Relaxed surfaces of Cs2HfI4Br2 (C2/m)

Miller indices refer to the conventional cell with roughly a = 10.9 Å, b = 11.6 Å, c = 8.0 Å, beta = 133.5°. A slab's termination, or an adsorbate's site, needn't be the most stable one. Unless it was free, the lattice is the bulk crystal's, which may come from another functional.

A (110) slab (4 Br, 4 Cs, 2 Hf and 8 I atoms), relaxed in r2SCAN+rVV10:
18
Lattice="7.9607 0 0 -3.7294 7.0003 0 0 0 26.3796" pbc="T T F"
I 0.447 4.57 8.147
I 6.112 1.109 8.264
Cs 2.158 0.997 8.528
Br 4.311 4.752 8.504
Hf 2.365 5.766 9.877
Br 0.463 6.754 11.349
I 2.351 3.426 11.544
Cs -1.623 3.497 11.466
I -3.68 6.953 11.658
I 4.643 2.042 14.722
I -1.388 5.569 14.836
Cs 2.586 5.498 14.914
Br 0.5 2.241 15.03
Hf -1.402 3.229 16.503
Cs 2.534 0.998 17.851
Br 4.613 4.243 17.876
I 6.541 0.885 18.115
I 0.516 4.425 18.232

A (100) slab (6 Br, 6 Cs, 3 Hf and 12 I atoms), relaxed in r2SCAN+rVV10:
27
Lattice="7.9521 0 0 0 11.5936 0 0 0 28.5316" pbc="T T F"
I 5.447 0 8.171
Br 1.538 0 8.592
Hf 3.53 0 10.225
I 3.52 2.865 10.28
I 3.52 8.728 10.28
Cs 7.461 2.587 10.404
Cs 7.461 9.006 10.404
Br 5.396 0 12.066
I 1.228 5.797 12.125
I 1.622 0 12.419
Br 5.353 5.797 12.538
I 7.285 2.938 14.266
Cs 3.309 3.007 14.266
Hf 7.285 5.797 14.266
Cs 3.309 8.586 14.266
I 7.285 8.655 14.266
Br 1.265 5.797 15.994
I 4.997 0 16.112
I 5.39 5.797 16.406
Br 1.223 0 16.466
Cs 7.11 2.587 18.128
Cs 7.11 9.006 18.128
Hf 3.089 0 18.306
I 3.098 2.865 18.252
I 3.098 8.728 18.252
Br 5.08 0 19.94
I 1.171 0 20.361

A (021) slab (6 Br, 6 Cs, 3 Hf and 12 I atoms), relaxed in r2SCAN+rVV10:
27
Lattice="8.1797 0 0 -0.0198 10.9123 0 0 0 28.5982" pbc="T T F"
I 4.168 2.605 8.218
I 0.046 2.899 8.218
Hf 6.197 2.752 10.154
Br 6.378 0.164 10.294
Br 6.015 5.338 10.298
Cs 1.962 0.182 10.411
Cs 2.25 5.318 10.413
I 4.21 2.61 12.276
I 0.002 2.891 12.277
I 0.089 8.067 12.264
I 4.102 8.349 12.265
Cs 6.326 0.047 14.302
Cs 6.062 5.461 14.297
Br 2.269 5.627 14.301
Hf 2.094 8.21 14.299
Br 1.918 10.793 14.297
I 4.205 2.617 16.321
I -0.002 2.898 16.322
I 0.085 8.071 16.333
I 4.099 8.354 16.334
Cs 1.957 0.191 18.185
Cs 2.245 5.326 18.188
Br 6.372 0.17 18.301
Br 6.009 5.344 18.305
Hf 6.19 2.756 18.444
I 4.162 2.609 20.38
I 0.04 2.904 20.38

A (10-1) slab (6 Br, 6 Cs, 3 Hf and 12 I atoms), relaxed in r2SCAN+rVV10 with the first 11 atoms held:
27
Lattice="7.9318 0 0 0 11.5936 0 0 0 28.3464" pbc="T T F"
Br 1.409 0 12.217
Br 1.889 5.797 12.16
I 5.741 5.797 12.375
Cs 7.486 2.745 14.173
I 3.52 2.937 14.173
Hf 3.52 5.797 14.173
I 3.52 8.656 14.173
Cs 7.486 8.849 14.173
I 1.3 5.797 15.972
Br 5.632 0 16.13
Br 5.152 5.797 16.187
I 1.792 0 8.278
Br 5.786 0 8.432
Hf 7.654 0 10.185
I 7.664 2.864 10.219
I 7.664 8.729 10.219
Cs 3.66 2.717 10.349
Cs 3.66 8.876 10.349
I 5.573 0 12.205
I 1.468 0 16.141
Cs 3.38 2.717 17.997
Cs 3.38 8.876 17.997
I 7.308 2.864 18.128
I 7.308 8.729 18.128
Hf 7.318 0 18.161
Br 1.254 0 19.914
I 5.249 0 20.068

A (130) slab (6 Br, 6 Cs, 3 Hf and 12 I atoms), relaxed in r2SCAN+rVV10:
27
Lattice="7.9521 0 0 -3.3092 13.2179 0 0 0 28.4655" pbc="T T F"
I 3.992 3.869 8.127
Cs 0.017 4.092 8.594
I 5.861 7.041 9.812
Br 2.058 6.683 10.045
Hf 3.986 5.071 10.728
Br 5.949 3.568 11.505
I 2.112 3.133 11.63
I 0.208 9.931 11.663
Cs 4.175 9.925 11.963
I 2.113 13.09 13.245
Cs 0.017 6.336 13.256
I 3.985 6.28 13.329
Br -1.72 12.739 13.477
Hf 0.222 11.185 14.233
Br 2.164 9.632 14.988
I -0.231 2.872 15.136
Cs 3.737 2.817 15.209
I -1.668 9.281 15.221
Cs 4.222 12.445 16.503
I 1.642 6.019 16.836
I 0.237 12.439 16.802
Br 5.757 5.584 16.96
Hf -0.232 4.081 17.737
Br 1.695 2.469 18.421
I 5.844 2.112 18.654
Cs 3.737 5.061 19.871
I -0.238 5.284 20.338

A (11-1) slab (6 Br, 6 Cs, 3 Hf and 12 I atoms), relaxed in r2SCAN+rVV10 with the first 9 atoms held:
27
Lattice="7.9607 0 0 -3.7294 7.0003 0 0 0 32.9304" pbc="T T F"
Cs 2.48 5.562 14.741
I 4.485 2.137 14.85
Br 0.378 2.341 14.804
I -1.54 5.684 14.981
Hf -1.393 3.246 16.465
I 6.715 0.809 17.949
Br 4.796 4.151 18.126
I 0.689 4.355 18.081
Cs 2.694 0.93 18.19
I 0.481 4.543 8.148
I 6.144 1.096 8.28
Br 4.36 4.731 8.435
Cs 2.214 0.951 8.489
Hf 2.436 5.722 9.844
Br 0.564 6.686 11.389
I 2.455 3.36 11.475
Cs -1.546 3.454 11.559
I -3.577 6.896 11.6
I -2.939 6.597 21.331
Cs -1.241 3.039 21.371
I 2.719 3.133 21.456
Br 0.881 6.807 21.541
Hf 2.738 0.771 23.087
Cs 2.96 5.541 24.441
Br 0.814 1.762 24.496
I -0.97 5.396 24.65
I 4.693 1.949 24.782

A (110) slab (6 Br, 6 Cs, 3 Hf and 12 I atoms), relaxed in r2SCAN+rVV10 with the first 9 atoms held:
27
Lattice="7.9521 0 0 -3.7538 7.0201 0 0 0 32.9534" pbc="T T F"
I -2.501 6.3 14.729
I 3.531 2.745 14.864
Cs -0.445 2.84 14.928
Br 1.613 6.089 15.038
Hf 3.531 5.107 16.477
Br 5.45 4.124 17.915
Cs 3.309 0.353 18.025
I 7.285 0.448 18.089
I 1.611 3.913 18.224
I 1.683 3.766 8.162
I 7.705 0.221 8.275
Cs 3.702 0.323 8.535
Br 5.772 3.578 8.515
Hf -0.233 2.565 9.89
Br 1.67 1.577 11.362
Cs 3.744 4.842 11.48
I -0.224 4.904 11.557
I 5.806 1.372 11.67
I 5.01 1.821 21.284
I -0.666 5.309 21.397
Cs 3.319 5.371 21.473
Br 1.195 1.616 21.591
Hf 3.097 0.628 23.063
Cs -0.838 2.87 24.418
Br 1.291 6.635 24.438
I 3.112 2.972 24.678
I -2.572 6.447 24.791
